Relaxed surfaces of BaLaCuSe3 (Pnma)

Miller indices refer to the conventional cell with roughly a = 11.2 Å, b = 4.3 Å, c = 14.0 Å. A slab's termination, or an adsorbate's site, needn't be the most stable one. Unless it was free, the lattice is the bulk crystal's, which may come from another functional.

A (001) slab (8 Ba, 8 Cu, 8 La and 24 Se atoms), relaxed in r2SCAN+rVV10 with the first 26 atoms held:
48
Lattice="4.2749 0 0 0 11.2175 0 0 0 43.5219" pbc="T T F"
Ba 1.069 8.063 14.796
Ba 3.206 3.155 14.933
Se 3.206 10.135 16.258
Se 3.206 6.206 16.527
Se 1.069 2.732 17.377
Cu 3.206 8.275 17.857
La 1.069 11.075 18.099
La 1.069 5.466 18.527
Cu 3.206 2.666 18.769
Se 1.069 8.341 19.249
Se 3.206 0.598 20.099
Se 3.206 4.527 20.368
Ba 3.206 8.763 21.692
Ba 1.069 2.454 21.83
Se 1.069 6.691 23.154
Se 1.069 10.62 23.423
Se 3.206 2.877 24.273
Cu 1.069 8.551 24.753
La 3.206 5.751 24.995
La 3.206 0.143 25.423
Cu 1.069 2.942 25.665
Se 3.206 8.486 26.145
Se 1.069 5.011 26.995
Se 1.069 1.082 27.264
Ba 1.069 8.063 28.589
Ba 3.206 3.155 28.726
Ba 3.206 8.72 8.446
Se 1.069 6.612 9.342
Se 1.069 10.636 9.625
Se 3.206 2.861 10.5
Cu 1.069 8.541 10.972
La 3.206 5.596 11.268
La 3.206 0.249 11.669
Cu 1.069 2.929 11.874
Se 3.206 8.471 12.274
Se 1.069 5.023 13.256
Se 1.069 1.062 13.524
Se 3.206 10.156 29.998
Se 3.206 6.195 30.266
Se 1.069 2.746 31.248
Cu 3.206 8.288 31.648
La 1.069 10.969 31.853
La 1.069 5.621 32.254
Cu 3.206 2.677 32.55
Se 1.069 8.357 33.022
Se 3.206 0.582 33.897
Se 3.206 4.606 34.18
Ba 1.069 2.498 35.076
